Relaxed point defects in BiLaSr4Se4 (I4/m)

Each is one defect in a periodic cell, named by the atoms that it adds and removes. Nearby atoms may have rearranged, and its site needn't be the most stable one. Unless it was free, the lattice is the bulk crystal's, which may come from another functional.

One Se vacancy (Bi6La6Se23Sr24), relaxed in r2SCAN:
59
Lattice="0 -10.0672 0 10.0672 -10.0672 0 0 -20.1344 19.1655" pbc="T T T"
Bi 10.052 -20.098 0
Se 8.022 -16.066 0
La 5.077 -15.01 0
Sr 9.044 -13.144 0
Se 6.027 -12.106 0
Sr 3.077 -11.122 0
Sr 6.924 -8.979 0
Sr 1.063 -6.953 0
Se 2.074 -4.034 0
La 10.062 -20.133 3.196
Se 7.092 -19.146 3.199
Sr 8.132 -16.14 3.192
Bi 5.03 -15.118 3.181
Sr 1.938 -14.068 3.196
Se 9.08 -13.04 3.192
Sr 6.07 -12.002 3.199
Se 2.97 -11.062 3.195
Sr 3.992 -8.145 3.211
Se 0.992 -7.094 3.191
Sr 9.029 -23.231 6.388
Se 6.02 -22.197 6.386
Sr 6.973 -19.096 6.39
Se 4.046 -18.078 6.385
Sr 1.038 -17.04 6.39
Se 8.009 -16.088 6.387
La 5.035 -15.103 6.386
Se 2.06 -14.116 6.388
Sr 3.094 -11.11 6.391
Bi 0 -10.068 6.39
Sr 8.13 -26.208 9.583
Se 9.08 -23.111 9.583
Sr 6.072 -22.075 9.583
Se 2.976 -21.124 9.583
Se 7.092 -19.148 9.583
Sr 3.995 -18.199 9.583
Se 0.988 -17.161 9.583
Bi 5.034 -15.103 9.583
Sr 1.938 -14.065 9.583
La -0.001 -10.069 9.583
Sr 6.973 -29.163 12.775
Se 8.009 -26.155 12.779
La 5.035 -25.171 12.779
Se 2.06 -24.183 12.778
Sr 9.029 -23.231 12.777
Se 6.02 -22.197 12.78
Sr 3.094 -21.177 12.774
Bi 0 -20.136 12.776
Se 4.046 -18.078 12.78
Sr 1.038 -17.04 12.776
Se 9.08 -33.174 15.974
Sr 6.07 -32.136 15.967
La 10.062 -30.2 15.969
Se 7.092 -29.214 15.967
Sr 3.992 -28.279 15.954
Se 0.992 -27.228 15.974
Sr 8.132 -26.207 15.974
Bi 5.03 -25.185 15.984
Sr 1.938 -24.135 15.969
Se 2.97 -21.129 15.971
